Relaxed structures from a DFT study of these cases:
- the reaction MoOCl4 → MoOCl3* + Cl* on bare W(110)
- the reaction MoOCl4 → MoCl2* + O* + Cl* + Cl* (in which further bonds part too) on bare W(110)

They can include metastable forms and reference structures, such as a clean host or a free molecule. Learned potentials proposed many of the starting structures, and made any amorphous part.

A slab (Cl4MoOW64), relaxed in r2SCAN+rVV10 with the first 32 atoms held:
70
Lattice="10.9511 0 0 -3.6504 10.3248 0 0 0 25" pbc="T T F"
W 0.913 1.291 6
W 3.65 1.291 6
W 6.388 1.291 6
W 9.126 1.291 6
W 0 3.872 6
W 2.738 3.872 6
W 5.476 3.872 6
W 8.213 3.872 6
W -0.913 6.453 6
W 1.825 6.453 6
W 4.563 6.453 6
W 7.301 6.453 6
W -1.825 9.034 6
W 0.913 9.034 6
W 3.65 9.034 6
W 6.388 9.034 6
W 0 0 8.235
W 2.738 0 8.235
W 5.476 0 8.235
W 8.213 0 8.235
W -0.913 2.581 8.235
W 1.825 2.581 8.235
W 4.563 2.581 8.235
W 7.301 2.581 8.235
W -1.825 5.162 8.235
W 0.913 5.162 8.235
W 3.65 5.162 8.235
W 6.388 5.162 8.235
W -2.738 7.744 8.235
W 0 7.744 8.235
W 2.738 7.744 8.235
W 5.476 7.744 8.235
W 0.922 1.297 10.496
W 3.67 1.289 10.475
W 6.401 1.281 10.48
W 9.133 1.301 10.466
W -0.005 3.879 10.471
W 2.732 3.872 10.481
W 5.482 3.872 10.476
W 8.209 3.878 10.481
W -0.922 6.445 10.476
W 1.82 6.434 10.485
W 4.552 6.44 10.486
W 7.298 6.447 10.476
W -1.828 9.039 10.482
W 3.659 9.045 10.47
W 0.904 9.05 10.467
W 6.403 9.063 10.459
W 4.574 2.541 12.606
W -0.904 2.6 12.628
W 1.818 2.587 12.609
W 7.309 2.575 12.611
W -1.804 5.195 12.643
W 2.639 7.75 12.645
W 5.488 7.728 12.63
W -0.056 7.756 12.602
W 10.875 0.042 12.651
W 3.71 5.114 12.705
W 6.431 5.13 12.712
W 0.937 5.191 12.713
W -2.724 7.733 12.678
W -0.893 10.311 12.69
W 1.775 10.302 12.694
W 4.568 10.295 12.693
O 2.44 6.115 13.995
Cl -2.46 9.463 14.567
Mo 4.246 7.153 14.668
Cl 3.162 9.588 14.756
Cl 5.045 4.859 14.941
Cl 5.583 7.989 16.359

A slab (Cl4MoOW64), relaxed in r2SCAN+rVV10 with the first 32 atoms held:
70
Lattice="10.9511 0 0 -3.6504 10.3248 0 0 0 25" pbc="T T F"
W 0.913 1.291 6
W 3.65 1.291 6
W 6.388 1.291 6
W 9.126 1.291 6
W 0 3.872 6
W 2.738 3.872 6
W 5.476 3.872 6
W 8.213 3.872 6
W -0.913 6.453 6
W 1.825 6.453 6
W 4.563 6.453 6
W 7.301 6.453 6
W -1.825 9.034 6
W 0.913 9.034 6
W 3.65 9.034 6
W 6.388 9.034 6
W 0 0 8.235
W 2.738 0 8.235
W 5.476 0 8.235
W 8.213 0 8.235
W -0.913 2.581 8.235
W 1.825 2.581 8.235
W 4.563 2.581 8.235
W 7.301 2.581 8.235
W -1.825 5.162 8.235
W 0.913 5.162 8.235
W 3.65 5.162 8.235
W 6.388 5.162 8.235
W -2.738 7.744 8.235
W 0 7.744 8.235
W 2.738 7.744 8.235
W 5.476 7.744 8.235
W 0.908 1.258 10.461
W 3.642 1.283 10.478
W 6.381 1.294 10.468
W 9.12 1.291 10.46
W 0.007 3.859 10.474
W 2.732 3.879 10.49
W 5.471 3.873 10.499
W 8.21 3.874 10.482
W -0.902 6.444 10.483
W 7.307 6.439 10.5
W 1.825 6.459 10.48
W 4.583 6.472 10.469
W -1.808 9.015 10.468
W 0.912 9.033 10.478
W 3.654 9.05 10.456
W 6.4 9.028 10.491
W 5.492 0.039 12.62
W 7.368 2.552 12.628
W 10.032 2.572 12.638
W -1.773 5.112 12.635
W 3.658 5.237 12.601
W -0.056 7.749 12.622
W 5.436 7.792 12.63
W 4.569 10.323 12.633
W 7.294 10.319 12.584
W 1.793 2.551 12.663
W 4.631 2.602 12.695
W -2.716 7.704 12.672
W 2.738 7.763 12.658
W -0.86 10.321 12.696
W 0.938 5.107 12.767
W 6.425 5.101 12.76
O 4.732 4.182 14.042
Cl 6.678 6.893 14.583
Mo 2.712 3.811 14.65
Cl 2.282 6.312 14.724
Cl 2.377 1.243 14.867
Cl 1.398 3.798 16.556

A slab (Cl4MoOW64), relaxed in r2SCAN+rVV10 with the first 32 atoms held:
70
Lattice="10.9511 0 0 -3.6504 10.3248 0 0 0 25" pbc="T T F"
W 0.913 1.291 6
W 3.65 1.291 6
W 6.388 1.291 6
W 9.126 1.291 6
W 0 3.872 6
W 2.738 3.872 6
W 5.476 3.872 6
W 8.213 3.872 6
W -0.913 6.453 6
W 1.825 6.453 6
W 4.563 6.453 6
W 7.301 6.453 6
W -1.825 9.034 6
W 0.913 9.034 6
W 3.65 9.034 6
W 6.388 9.034 6
W 0 0 8.235
W 2.738 0 8.235
W 5.476 0 8.235
W 8.213 0 8.235
W -0.913 2.581 8.235
W 1.825 2.581 8.235
W 4.563 2.581 8.235
W 7.301 2.581 8.235
W -1.825 5.162 8.235
W 0.913 5.162 8.235
W 3.65 5.162 8.235
W 6.388 5.162 8.235
W -2.738 7.744 8.235
W 0 7.744 8.235
W 2.738 7.744 8.235
W 5.476 7.744 8.235
W 5.459 3.844 10.445
W 0.907 1.302 10.48
W 3.65 1.28 10.478
W 6.389 1.285 10.477
W 9.127 1.276 10.461
W -0.007 3.88 10.487
W 2.731 3.873 10.486
W 8.217 3.869 10.483
W 4.568 6.443 10.486
W -0.926 6.459 10.499
W 1.832 6.46 10.455
W 7.293 6.467 10.487
W -1.815 9.038 10.457
W 0.924 9.034 10.469
W 3.673 9.02 10.483
W 6.413 9.03 10.481
W 0.007 0.031 12.613
W 2.759 0.016 12.605
W 5.502 0.014 12.638
W 8.232 0 12.637
W 1.868 2.541 12.624
W 7.34 2.532 12.62
W 6.419 5.102 12.634
W 3.568 5.185 12.635
W 2.736 7.74 12.627
W 0.044 7.762 12.616
W 4.593 2.569 12.663
W 10.032 2.571 12.678
W 0.921 5.171 12.663
W 9.049 5.192 12.702
W -2.681 7.785 12.763
W 5.466 7.764 12.817
Cl -0.495 4.251 14.548
Cl 4.836 4.417 14.613
Mo 6.98 6.349 14.841
O 5.52 7.462 14.764
Cl -2.387 8.07 15.205
Cl 7.717 4.943 16.506

A slab (Cl4MoOW64), relaxed in r2SCAN+rVV10 with the first 32 atoms held:
70
Lattice="10.9511 0 0 -3.6504 10.3248 0 0 0 25" pbc="T T F"
W 0.913 1.291 6
W 3.65 1.291 6
W 6.388 1.291 6
W 9.126 1.291 6
W 0 3.872 6
W 2.738 3.872 6
W 5.476 3.872 6
W 8.213 3.872 6
W -0.913 6.453 6
W 1.825 6.453 6
W 4.563 6.453 6
W 7.301 6.453 6
W -1.825 9.034 6
W 0.913 9.034 6
W 3.65 9.034 6
W 6.388 9.034 6
W 0 0 8.235
W 2.738 0 8.235
W 5.476 0 8.235
W 8.213 0 8.235
W -0.913 2.581 8.235
W 1.825 2.581 8.235
W 4.563 2.581 8.235
W 7.301 2.581 8.235
W -1.825 5.162 8.235
W 0.913 5.162 8.235
W 3.65 5.162 8.235
W 6.388 5.162 8.235
W -2.738 7.744 8.235
W 0 7.744 8.235
W 2.738 7.744 8.235
W 5.476 7.744 8.235
W 4.562 6.468 10.439
W 0.916 1.284 10.465
W 3.652 1.271 10.508
W 6.383 1.307 10.508
W 9.117 1.304 10.483
W -0.009 3.866 10.485
W 2.731 3.874 10.475
W 5.48 3.888 10.464
W 8.206 3.864 10.469
W -0.912 6.446 10.485
W 1.826 6.439 10.465
W 7.306 6.455 10.478
W -1.823 9.036 10.472
W 0.907 9.031 10.454
W 3.651 9.038 10.485
W 6.393 9.041 10.476
W -0.001 0.016 12.625
W 10.035 2.561 12.627
W 6.389 5.169 12.597
W 9.107 5.164 12.641
W 2.784 7.688 12.635
W 5.508 7.713 12.632
W -0.023 7.767 12.612
W 8.173 7.783 12.628
W 1.759 2.62 12.665
W 4.539 2.64 12.705
W 0.887 5.176 12.663
W 3.643 5.228 12.673
W 1.829 10.268 12.682
W 4.633 10.282 12.664
W 2.76 0.002 12.765
W 7.281 2.585 12.769
O 3.073 3.676 13.85
Mo 5.019 1.319 14.642
Cl -0.388 6.09 14.592
Cl 3.198 9.276 14.611
Cl 2.842 0.484 15.268
Cl 7.112 2.348 15.287

A slab (Cl4MoOW64), relaxed in r2SCAN+rVV10 with the first 32 atoms held:
70
Lattice="10.9511 0 0 -3.6504 10.3248 0 0 0 25" pbc="T T F"
W 0.913 1.291 6
W 3.65 1.291 6
W 6.388 1.291 6
W 9.126 1.291 6
W 0 3.872 6
W 2.738 3.872 6
W 5.476 3.872 6
W 8.213 3.872 6
W -0.913 6.453 6
W 1.825 6.453 6
W 4.563 6.453 6
W 7.301 6.453 6
W -1.825 9.034 6
W 0.913 9.034 6
W 3.65 9.034 6
W 6.388 9.034 6
W 0 0 8.235
W 2.738 0 8.235
W 5.476 0 8.235
W 8.213 0 8.235
W -0.913 2.581 8.235
W 1.825 2.581 8.235
W 4.563 2.581 8.235
W 7.301 2.581 8.235
W -1.825 5.162 8.235
W 0.913 5.162 8.235
W 3.65 5.162 8.235
W 6.388 5.162 8.235
W -2.738 7.744 8.235
W 0 7.744 8.235
W 2.738 7.744 8.235
W 5.476 7.744 8.235
W 0.909 1.285 10.471
W 3.655 1.28 10.469
W 6.391 1.29 10.485
W 9.116 1.297 10.487
W -0.007 3.858 10.467
W 2.727 3.856 10.462
W 5.462 3.879 10.488
W 8.208 3.888 10.458
W 1.833 6.429 10.49
W -0.903 6.453 10.475
W 4.554 6.456 10.496
W 7.294 6.462 10.481
W -1.816 9.03 10.472
W 0.91 9.021 10.474
W 3.673 9.049 10.48
W 6.397 9.044 10.46
W 0.002 0.013 12.613
W 2.765 0.004 12.636
W -0.895 2.589 12.622
W 1.826 2.578 12.616
W 4.514 2.586 12.624
W -1.811 5.149 12.602
W -2.697 7.744 12.631
W 5.451 0.017 12.659
W 7.292 2.628 12.669
W 0.92 5.145 12.661
W 6.45 5.137 12.666
W -0.05 7.783 12.666
W 2.74 7.753 12.685
W 5.441 7.789 12.701
W 4.623 10.307 12.677
W 3.673 5.069 12.809
Cl 6.942 0.954 14.539
Cl 1.21 6.86 14.628
O 3.678 5.266 14.738
Cl 6.484 6.742 14.789
Mo 4.018 7.095 14.818
Cl 3.862 8.572 16.571

A slab (Cl4MoOW64), relaxed in r2SCAN+rVV10 with the first 32 atoms held:
70
Lattice="10.9511 0 0 -3.6504 10.3248 0 0 0 25" pbc="T T F"
W 0.913 1.291 6
W 3.65 1.291 6
W 6.388 1.291 6
W 9.126 1.291 6
W 0 3.872 6
W 2.738 3.872 6
W 5.476 3.872 6
W 8.213 3.872 6
W -0.913 6.453 6
W 1.825 6.453 6
W 4.563 6.453 6
W 7.301 6.453 6
W -1.825 9.034 6
W 0.913 9.034 6
W 3.65 9.034 6
W 6.388 9.034 6
W 0 0 8.235
W 2.738 0 8.235
W 5.476 0 8.235
W 8.213 0 8.235
W -0.913 2.581 8.235
W 1.825 2.581 8.235
W 4.563 2.581 8.235
W 7.301 2.581 8.235
W -1.825 5.162 8.235
W 0.913 5.162 8.235
W 3.65 5.162 8.235
W 6.388 5.162 8.235
W -2.738 7.744 8.235
W 0 7.744 8.235
W 2.738 7.744 8.235
W 5.476 7.744 8.235
W 0.914 1.288 10.487
W 3.659 1.285 10.489
W 6.391 1.307 10.46
W 9.121 1.3 10.466
W 2.717 3.845 10.451
W -0.012 3.876 10.467
W 5.484 3.862 10.453
W 8.201 3.888 10.486
W -0.918 6.446 10.48
W 1.819 6.448 10.507
W 4.568 6.461 10.488
W 7.293 6.465 10.493
W -1.814 9.028 10.456
W 0.919 9.028 10.489
W 3.656 9.033 10.483
W 6.402 9.049 10.459
W 8.212 0.024 12.633
W 10.925 0.016 12.608
W 1.755 2.607 12.633
W 7.278 2.594 12.635
W 10.029 2.602 12.629
W -1.762 5.145 12.633
W 3.68 5.059 12.578
W 2.7 0.018 12.669
W 4.599 2.532 12.669
W 0.942 5.184 12.721
W 6.367 5.168 12.738
W -2.714 7.762 12.666
W -0.085 7.827 12.657
W 5.463 7.817 12.701
W 1.872 10.282 12.652
W 2.786 7.705 12.8
O 2.395 5.938 13.99
Cl 3.04 1.72 14.568
Mo 4.428 6.399 14.557
Cl 1.358 8.691 14.598
Cl 6.9 6.773 14.698
Cl 4.057 6.555 16.842

A slab (Cl4MoOW64), relaxed in r2SCAN+rVV10 with the first 32 atoms held:
70
Lattice="10.9511 0 0 -3.6504 10.3248 0 0 0 25" pbc="T T F"
W 0.913 1.291 6
W 3.65 1.291 6
W 6.388 1.291 6
W 9.126 1.291 6
W 0 3.872 6
W 2.738 3.872 6
W 5.476 3.872 6
W 8.213 3.872 6
W -0.913 6.453 6
W 1.825 6.453 6
W 4.563 6.453 6
W 7.301 6.453 6
W -1.825 9.034 6
W 0.913 9.034 6
W 3.65 9.034 6
W 6.388 9.034 6
W 0 0 8.235
W 2.738 0 8.235
W 5.476 0 8.235
W 8.213 0 8.235
W -0.913 2.581 8.235
W 1.825 2.581 8.235
W 4.563 2.581 8.235
W 7.301 2.581 8.235
W -1.825 5.162 8.235
W 0.913 5.162 8.235
W 3.65 5.162 8.235
W 6.388 5.162 8.235
W -2.738 7.744 8.235
W 0 7.744 8.235
W 2.738 7.744 8.235
W 5.476 7.744 8.235
W 4.575 6.477 10.449
W 0.913 1.268 10.461
W 3.64 1.287 10.484
W 6.382 1.293 10.468
W 9.124 1.291 10.465
W 0.004 3.867 10.489
W 2.735 3.873 10.476
W 5.47 3.881 10.496
W 8.203 3.87 10.466
W -0.905 6.445 10.492
W 7.313 6.435 10.48
W 1.816 6.468 10.485
W -1.812 9.018 10.482
W 0.915 9.042 10.475
W 3.646 9.046 10.47
W 6.397 9.03 10.489
W 5.488 0.019 12.624
W 8.201 0.004 12.636
W 7.37 2.545 12.614
W 10.033 2.556 12.624
W 3.646 5.259 12.597
W 5.499 7.757 12.595
W 8.167 7.753 12.639
W 7.294 10.319 12.604
W 1.789 2.579 12.692
W 4.629 2.594 12.693
W 0.944 5.068 12.71
W 6.399 5.135 12.709
W 9.078 5.14 12.679
W -0.02 7.756 12.668
W 2.72 7.756 12.69
W -0.863 10.314 12.702
O 4.844 4.218 13.982
Cl -0.414 6.096 14.544
Mo 2.833 3.908 14.659
Cl 2.319 1.314 14.858
Cl 3.156 6.476 14.905
Cl 1.507 3.973 16.541

A slab (Cl4MoOW64), relaxed in r2SCAN+rVV10 with the first 32 atoms held:
70
Lattice="10.9511 0 0 -3.6504 10.3248 0 0 0 25" pbc="T T F"
W 0.913 1.291 6
W 3.65 1.291 6
W 6.388 1.291 6
W 9.126 1.291 6
W 0 3.872 6
W 2.738 3.872 6
W 5.476 3.872 6
W 8.213 3.872 6
W -0.913 6.453 6
W 1.825 6.453 6
W 4.563 6.453 6
W 7.301 6.453 6
W -1.825 9.034 6
W 0.913 9.034 6
W 3.65 9.034 6
W 6.388 9.034 6
W 0 0 8.235
W 2.738 0 8.235
W 5.476 0 8.235
W 8.213 0 8.235
W -0.913 2.581 8.235
W 1.825 2.581 8.235
W 4.563 2.581 8.235
W 7.301 2.581 8.235
W -1.825 5.162 8.235
W 0.913 5.162 8.235
W 3.65 5.162 8.235
W 6.388 5.162 8.235
W -2.738 7.744 8.235
W 0 7.744 8.235
W 2.738 7.744 8.235
W 5.476 7.744 8.235
W 0.912 1.284 10.477
W 3.66 1.288 10.476
W 6.389 1.302 10.458
W 9.129 1.293 10.473
W -0.002 3.871 10.467
W 2.723 3.869 10.466
W 5.463 3.875 10.472
W 8.207 3.874 10.467
W -0.907 6.445 10.472
W 1.842 6.446 10.516
W 4.559 6.47 10.497
W 7.298 6.451 10.489
W -1.814 9.036 10.463
W 0.921 9.031 10.487
W 6.395 9.029 10.485
W 3.646 9.051 10.462
W 2.684 0.022 12.63
W 10.943 0.009 12.636
W 4.576 2.54 12.63
W 1.831 2.562 12.606
W 7.29 2.587 12.628
W 10.025 2.574 12.619
W -1.781 5.129 12.608
W 6.445 5.122 12.649
W -0.071 7.771 12.647
W 4.57 10.322 12.621
W 5.478 0.029 12.659
W 0.904 5.145 12.748
W 2.772 7.736 12.732
W -2.693 7.752 12.672
W 5.439 7.809 12.662
W 3.689 5.084 12.76
Cl 6.765 6.836 14.526
Cl 1.246 8.765 14.623
O 3.919 4.944 14.768
Mo 2.787 6.363 14.903
Cl 0.775 5.212 15.255
Cl 3.953 7.741 16.328

A slab (Cl4MoOW64), relaxed in r2SCAN+rVV10 with the first 32 atoms held:
70
Lattice="10.9511 0 0 -3.6504 10.3248 0 0 0 25" pbc="T T F"
W 0.913 1.291 6
W 3.65 1.291 6
W 6.388 1.291 6
W 9.126 1.291 6
W 0 3.872 6
W 2.738 3.872 6
W 5.476 3.872 6
W 8.213 3.872 6
W -0.913 6.453 6
W 1.825 6.453 6
W 4.563 6.453 6
W 7.301 6.453 6
W -1.825 9.034 6
W 0.913 9.034 6
W 3.65 9.034 6
W 6.388 9.034 6
W 0 0 8.235
W 2.738 0 8.235
W 5.476 0 8.235
W 8.213 0 8.235
W -0.913 2.581 8.235
W 1.825 2.581 8.235
W 4.563 2.581 8.235
W 7.301 2.581 8.235
W -1.825 5.162 8.235
W 0.913 5.162 8.235
W 3.65 5.162 8.235
W 6.388 5.162 8.235
W -2.738 7.744 8.235
W 0 7.744 8.235
W 2.738 7.744 8.235
W 5.476 7.744 8.235
W 0.936 1.277 10.485
W 3.648 1.287 10.488
W 6.382 1.293 10.465
W 9.126 1.291 10.474
W 0.012 3.867 10.48
W 2.754 3.872 10.468
W 5.497 3.893 10.451
W 8.22 3.872 10.488
W -0.901 6.449 10.463
W 7.308 6.449 10.491
W 1.826 6.457 10.471
W 4.563 6.457 10.472
W -1.836 9.018 10.455
W 0.891 9.049 10.487
W 3.637 9.042 10.479
W 6.38 9.033 10.467
W 8.222 0.013 12.624
W -0.859 2.546 12.618
W 7.339 2.575 12.641
W 0.905 5.158 12.619
W 3.659 5.173 12.623
W 6.34 5.198 12.65
W -0.013 7.713 12.615
W 2.742 7.747 12.621
W 5.476 7.746 12.638
W 8.199 7.731 12.609
W 7.28 10.302 12.62
W 5.489 0.016 12.727
W 1.85 2.606 12.738
W 4.573 2.601 12.66
W -1.792 5.156 12.678
W -0.945 10.259 12.795
Cl 7.637 4.261 14.555
O 2.75 0.007 14.718
Mo 3.837 1.542 14.873
Cl 1.743 2.768 15.19
Cl 2.048 10.31 15.178
Cl 4.813 2.93 16.436

A slab (Cl4MoOW64), relaxed in r2SCAN+rVV10 with the first 32 atoms held:
70
Lattice="10.9511 0 0 -3.6504 10.3248 0 0 0 25" pbc="T T F"
W 0.913 1.291 6
W 3.65 1.291 6
W 6.388 1.291 6
W 9.126 1.291 6
W 0 3.872 6
W 2.738 3.872 6
W 5.475 3.872 6
W 8.213 3.872 6
W -0.913 6.453 6
W 1.825 6.453 6
W 4.563 6.453 6
W 7.301 6.453 6
W -1.825 9.034 6
W 0.913 9.034 6
W 3.65 9.034 6
W 6.388 9.034 6
W 0 0 8.235
W 2.738 0 8.235
W 5.476 0 8.235
W 8.213 0 8.235
W -0.913 2.581 8.235
W 1.825 2.581 8.235
W 4.563 2.581 8.235
W 7.301 2.581 8.235
W -1.825 5.162 8.235
W 0.913 5.162 8.235
W 3.65 5.162 8.235
W 6.388 5.162 8.235
W -2.738 7.744 8.235
W 0 7.744 8.235
W 2.738 7.744 8.235
W 5.475 7.744 8.235
W 0.918 1.292 10.476
W 3.663 1.303 10.474
W 6.409 1.311 10.474
W 9.127 1.302 10.474
W -0.002 3.869 10.465
W 2.735 3.87 10.478
W 5.489 3.865 10.465
W 8.229 3.874 10.469
W -0.926 6.432 10.458
W 7.285 6.444 10.453
W 1.8 6.453 10.502
W 4.544 6.462 10.49
W -1.828 9.028 10.477
W 0.916 9.032 10.492
W 3.639 9.041 10.503
W 6.376 9.036 10.481
W 10.924 0.053 12.61
W 1.833 2.549 12.626
W -0.914 2.59 12.631
W 3.727 5.12 12.639
W -1.807 5.156 12.603
W 6.391 5.18 12.604
W 8.162 7.751 12.648
W 2.724 0.026 12.707
W 5.438 0.023 12.686
W 4.518 2.643 12.667
W 7.336 2.561 12.656
W 0.932 5.171 12.703
W -0.057 7.711 12.662
W 5.539 7.702 12.652
W 4.566 10.296 12.681
W 2.624 7.752 12.845
O 2.432 5.966 13.896
Cl 5.893 1.928 14.607
Cl 4.427 8.597 14.624
Mo 0.942 8.958 14.618
Cl -1.507 8.727 14.662
Cl 1.764 8.715 16.751

A slab (Cl4MoOW64), relaxed in r2SCAN+rVV10 with the first 32 atoms held:
70
Lattice="10.9511 0 0 -3.6504 10.3248 0 0 0 25" pbc="T T F"
W 0.913 1.291 6
W 3.65 1.291 6
W 6.388 1.291 6
W 9.126 1.291 6
W 0 3.872 6
W 2.738 3.872 6
W 5.476 3.872 6
W 8.213 3.872 6
W -0.913 6.453 6
W 1.825 6.453 6
W 4.563 6.453 6
W 7.301 6.453 6
W -1.825 9.034 6
W 0.913 9.034 6
W 3.65 9.034 6
W 6.388 9.034 6
W 0 0 8.235
W 2.738 0 8.235
W 5.476 0 8.235
W 8.213 0 8.235
W -0.913 2.581 8.235
W 1.825 2.581 8.235
W 4.563 2.581 8.235
W 7.301 2.581 8.235
W -1.825 5.162 8.235
W 0.913 5.162 8.235
W 3.65 5.162 8.235
W 6.388 5.162 8.235
W -2.738 7.744 8.235
W 0 7.744 8.235
W 2.738 7.744 8.235
W 5.476 7.744 8.235
W 0.925 1.292 10.46
W 3.654 1.286 10.465
W 6.4 1.31 10.453
W 9.128 1.286 10.482
W -0.015 3.869 10.454
W 2.732 3.868 10.471
W 5.483 3.868 10.474
W 8.203 3.879 10.486
W -0.92 6.432 10.465
W 1.815 6.454 10.505
W 4.558 6.455 10.482
W 7.293 6.468 10.473
W -1.824 9.035 10.482
W 0.914 9.03 10.484
W 3.642 9.04 10.496
W 6.384 9.04 10.489
W 0.004 0.011 12.649
W -0.914 2.624 12.619
W 1.822 2.578 12.588
W 4.53 2.616 12.644
W 3.687 5.147 12.618
W -1.798 5.173 12.619
W -2.714 7.709 12.631
W 2.689 0.024 12.724
W 5.464 0.007 12.663
W 8.154 0.046 12.653
W 7.356 2.545 12.65
W 0.914 5.173 12.692
W 6.374 5.205 12.68
W 5.489 7.709 12.665
W -0.056 7.796 12.697
W 2.731 7.739 12.83
O 2.355 5.919 13.863
Cl 5.84 9.428 14.543
Cl 6.055 3.451 14.563
Mo 0.831 9.179 14.638
Cl 2.579 0.094 15.28
Cl 2.774 8.171 15.447

A slab (Cl4MoOW64), relaxed in r2SCAN+rVV10 with the first 32 atoms held:
70
Lattice="10.9511 0 0 -3.6504 10.3248 0 0 0 25" pbc="T T F"
W 0.913 1.291 6
W 3.65 1.291 6
W 6.388 1.291 6
W 9.126 1.291 6
W 0 3.872 6
W 2.738 3.872 6
W 5.475 3.872 6
W 8.213 3.872 6
W -0.913 6.453 6
W 1.825 6.453 6
W 4.563 6.453 6
W 7.301 6.453 6
W -1.825 9.034 6
W 0.913 9.034 6
W 3.65 9.034 6
W 6.388 9.034 6
W 0 0 8.235
W 2.738 0 8.235
W 5.476 0 8.235
W 8.213 0 8.235
W -0.913 2.581 8.235
W 1.825 2.581 8.235
W 4.563 2.581 8.235
W 7.301 2.581 8.235
W -1.825 5.162 8.235
W 0.913 5.162 8.235
W 3.65 5.162 8.235
W 6.388 5.162 8.235
W -2.738 7.744 8.235
W 0 7.744 8.235
W 2.738 7.744 8.235
W 5.475 7.744 8.235
W 0.898 1.271 10.451
W 3.643 1.283 10.515
W 6.38 1.295 10.485
W 9.105 1.289 10.459
W -0.008 3.875 10.479
W 2.736 3.87 10.496
W 5.481 3.879 10.485
W 8.22 3.881 10.469
W -0.894 6.446 10.488
W 1.843 6.449 10.48
W 4.587 6.462 10.459
W 7.324 6.452 10.473
W -1.81 9.029 10.478
W 0.907 9.026 10.478
W 3.643 9.039 10.471
W 6.393 9.031 10.483
W 1.738 2.547 12.598
W 7.304 2.562 12.647
W 9.095 5.193 12.624
W -2.701 7.752 12.639
W 0.02 7.757 12.639
W 2.746 7.754 12.638
W 5.484 7.754 12.597
W -3.643 10.302 12.601
W 4.613 10.298 12.633
W 2.751 0.011 12.718
W 4.538 2.554 12.731
W 10.004 2.568 12.655
W 6.408 5.136 12.694
W 3.665 5.199 12.686
W 1.896 10.26 12.667
W 0.971 5.166 12.766
O 3.027 1.817 14.016
Cl 5.952 1.595 14.581
Cl 0.282 3.491 14.717
Mo 2.781 3.859 14.66
Cl 5.115 5.049 14.875
Cl 2.418 5.021 16.629
